Relaxed point defects in PAsB2 (Pca21)

Each is one defect in a periodic cell, named by the atoms that it adds and removes. Nearby atoms may have rearranged, and its site needn't be the most stable one. Unless it was free, the lattice is the bulk crystal's, which may come from another functional.

One interstitial H atom (As16B32HP16, net moment 1 μB), relaxed in r2SCAN+rVV10 with the lattice free:
65
Lattice="-5.7244 -6.5669 -0.0195 -5.7153 6.5591 -0.0198 17.1222 0.012 -10.748" pbc="T T T"
As 12.889 -2.404 -10.758
P 9.955 -0.831 -10.768
P 7.171 0.804 -10.779
As 9.964 2.477 -10.77
P 15.682 -0.76 -10.75
As 10.405 -4.068 -10.616
B 4.23 -0.856 -8.83
B 9.949 -0.865 -8.808
B 7.107 0.887 -8.812
B 12.798 0.911 -8.816
B 7.162 -2.514 -8.725
B 10.023 2.54 -8.706
B 7.183 4.069 -8.709
B 10.077 -4.021 -8.635
P 6.172 -4.084 -8.091
P 9.044 -2.445 -8.085
As 6.166 -0.808 -8.097
As 11.884 -0.795 -8.078
As 3.302 0.843 -8.113
As 9.031 0.836 -8.075
P 6.223 2.477 -8.051
P 9.051 4.126 -8.08
B 3.354 -2.385 -6.108
B 0.491 2.416 -6.116
B 6.239 2.419 -6.08
B 3.358 4.176 -6.111
B 3.267 -5.79 -6.01
B 0.407 -0.74 -6.035
B 6.128 -0.748 -6.016
B 3.271 0.777 -6.021
As 4.258 -4.09 -5.365
As 1.404 -2.428 -5.402
P -1.453 -0.803 -5.408
P 4.266 -0.804 -5.392
P 1.407 0.833 -5.399
P 7.124 0.821 -5.385
As 4.276 2.472 -5.386
As 1.411 4.118 -5.394
B -4.3 0.871 -3.481
B 1.343 -2.489 -3.359
B -1.422 -0.86 -3.443
B 4.296 -0.868 -3.428
B 1.443 0.892 -3.434
B -1.499 -4.032 -3.345
B -1.516 2.53 -3.304
B 1.369 4.056 -3.331
P -3.442 2.47 -2.772
P -3.369 -4.092 -2.725
P -0.523 -2.442 -2.717
As -3.353 -0.802 -2.722
As 2.367 -0.816 -2.703
As -6.225 0.819 -2.734
As -0.488 0.837 -2.698
P -0.505 4.111 -2.707
B -3.732 2.403 -0.868
B -3.372 -4.154 -0.733
B -6.165 -2.353 -0.743
B -9.003 -0.8 -0.66
B -6.28 4.195 -0.743
B -3.284 -0.699 -0.644
B -6.217 0.733 -0.648
B -0.351 0.736 -0.62
H -2.574 2.33 -0.453
P -4.381 0.809 -0.034
As -4.353 4.124 -0.021
